Relaxed surfaces of AlTi6Ge (P-6m2)

Miller indices refer to the conventional cell with roughly a = 5.7 Å, c = 4.6 Å. A slab's termination, or an adsorbate's site, needn't be the most stable one. Unless it was free, the lattice is the bulk crystal's, which may come from another functional.

A (0001) slab (3 Al, 3 Ge and 18 Ti atoms), relaxed in r2SCAN with the first 8 atoms held:
24
Lattice="5.7067 0 0 -2.8533 4.9421 0 0 0 26.2125" pbc="T T F"
Al 0 0 11.955
Ti -1.387 2.494 11.955
Ti 1.387 2.494 11.955
Ti 0 4.897 11.955
Ti 1.4 0.808 14.258
Ti 4.307 0.808 14.258
Ge 0 3.295 14.258
Ti 2.853 3.326 14.258
Al 0 0 7.214
Ti -1.347 2.517 7.452
Ti 1.347 2.517 7.452
Ti 0 4.85 7.452
Ti 1.4 0.808 9.6
Ti 4.307 0.808 9.6
Ti 2.853 3.325 9.6
Ge 0 3.295 9.686
Al 0 0 16.56
Ti -1.388 2.493 16.588
Ti 1.388 2.493 16.588
Ti 0 4.898 16.588
Ti 1.396 0.806 18.795
Ti 4.311 0.806 18.795
Ti 2.853 3.331 18.795
Ge 0 3.295 18.969

A (10-10) slab (3 Al, 3 Ge and 18 Ti atoms), relaxed in r2SCAN with the first 8 atoms held:
24
Lattice="4.605 0 0 0 5.7067 0 0 0 27.9552" pbc="T T F"
Ti 2.303 0 12.292
Ge 2.303 2.853 12.323
Ti 0 1.466 13.124
Ti 0 4.241 13.124
Ti 2.303 1.453 14.809
Ti 2.303 4.253 14.809
Al 0 2.853 15.618
Ti 0 0 15.663
Ti 2.303 2.853 7.365
Ge 2.303 0 7.457
Ti 0 1.394 8.173
Ti 0 4.313 8.173
Ti 2.303 1.421 9.891
Ti 2.303 4.286 9.891
Al 0 0 10.644
Ti 0 2.853 10.72
Ti 2.303 2.853 17.221
Ge 2.303 0 17.282
Ti 0 1.405 18.061
Ti 0 4.302 18.061
Ti 2.303 1.423 19.729
Ti 2.303 4.283 19.729
Al 0 0 20.567
Ti 0 2.853 20.597

A (20-21) slab (5 Al, 5 Ge and 30 Ti atoms), relaxed in r2SCAN with the first 8 atoms held:
40
Lattice="5.7067 0 0 2.8533 10.4522 0 0 0 23.806" pbc="T T F"
Al 5.707 4.058 11.725
Ti 4.319 9.295 11.705
Ti 7.094 9.295 11.705
Ti 2.853 4.036 11.765
Ge 2.853 1.25 12.088
Ti 5.707 1.265 12.06
Ti 4.307 6.469 12.101
Ti 7.107 6.469 12.101
Ti 5.707 6.311 7.449
Al 2.853 6.498 7.354
Ti 1.425 1.231 7.459
Ti 4.281 1.231 7.459
Ge 5.707 3.562 7.777
Ti 2.853 3.662 7.765
Ti 4.341 8.77 7.8
Ti 7.072 8.77 7.8
Al 5.707 0.013 9.504
Ti 4.321 5.271 9.51
Ti 7.092 5.271 9.51
Ti 2.853 -0.001 9.589
Ti 1.416 2.402 9.939
Ti 4.291 2.402 9.939
Ge 5.707 7.649 9.907
Ti 2.853 7.699 9.891
Ti 1.447 2.906 13.887
Ti 4.26 2.906 13.887
Ti 2.853 8.035 13.912
Al 5.707 8.107 13.92
Ti 5.707 5.298 14.229
Ti 1.46 0.046 14.296
Ti 4.247 0.046 14.296
Ge 2.853 5.289 14.292
Ti 4.3 6.992 16.007
Ti 7.114 6.992 16.007
Ti 5.707 1.598 16.101
Al 2.853 1.748 16.082
Ti 1.423 4.127 16.363
Ti 4.284 4.127 16.363
Ge 2.853 9.261 16.392
Ti 5.707 9.446 16.401

A (30-31) slab (7 Al, 7 Ge and 42 Ti atoms), relaxed in r2SCAN with the first 24 atoms held:
56
Lattice="5.7067 0 0 2.8533 14.6724 0 0 0 24.854" pbc="T T F"
Ti 1.387 5.176 10.46
Ti 4.319 5.176 10.46
Ti 2.853 7.624 10.452
Ge 5.707 7.614 10.481
Al 0 0 11.257
Ti 1.4 2.44 11.271
Ti 4.307 2.44 11.271
Ti 5.707 14.657 11.3
Ti 4.319 9.512 12.011
Ti 7.094 9.512 12.011
Ge 5.707 11.95 12.032
Ti 2.853 11.96 12.003
Al 5.707 4.336 12.808
Ti 1.4 6.776 12.822
Ti 4.307 6.776 12.822
Ti 2.853 4.321 12.851
Ge 2.853 1.613 13.584
Ti 5.707 1.623 13.554
Ti 4.319 13.848 13.562
Ti 7.094 13.848 13.562
Ti 2.853 8.657 14.402
Al 5.707 8.672 14.359
Ti 4.307 11.112 14.374
Ti 7.107 11.112 14.374
Ti 4.251 11.278 7.457
Ti 7.162 11.278 7.457
Ge 2.853 13.641 7.475
Ti 5.707 13.585 7.523
Al 2.853 6.103 8.11
Ti 4.342 8.42 8.237
Ti 7.072 8.42 8.237
Ti 5.707 5.942 8.265
Ti 1.385 0.845 8.93
Ti 4.321 0.845 8.93
Ti 2.853 3.393 8.897
Ge 5.707 3.256 8.953
Al 2.853 10.33 9.667
Ti 5.707 10.362 9.733
Ti 4.245 12.765 9.783
Ti 7.168 12.765 9.783
Ti 1.483 3.516 15.083
Ti 4.223 3.516 15.083
Ti 5.707 5.903 15.116
Ge 2.853 5.961 15.151
Ti 1.439 0.799 15.89
Ti 4.267 0.799 15.89
Al 5.707 13.032 15.92
Ti 2.853 12.841 15.99
Ti 4.296 7.869 16.596
Ti 7.117 7.869 16.596
Ti 5.707 10.349 16.605
Ge 2.853 10.185 16.677
Ti 5.707 2.771 17.364
Ti 1.46 5.104 17.385
Ti 4.247 5.104 17.385
Al 2.853 2.679 17.473
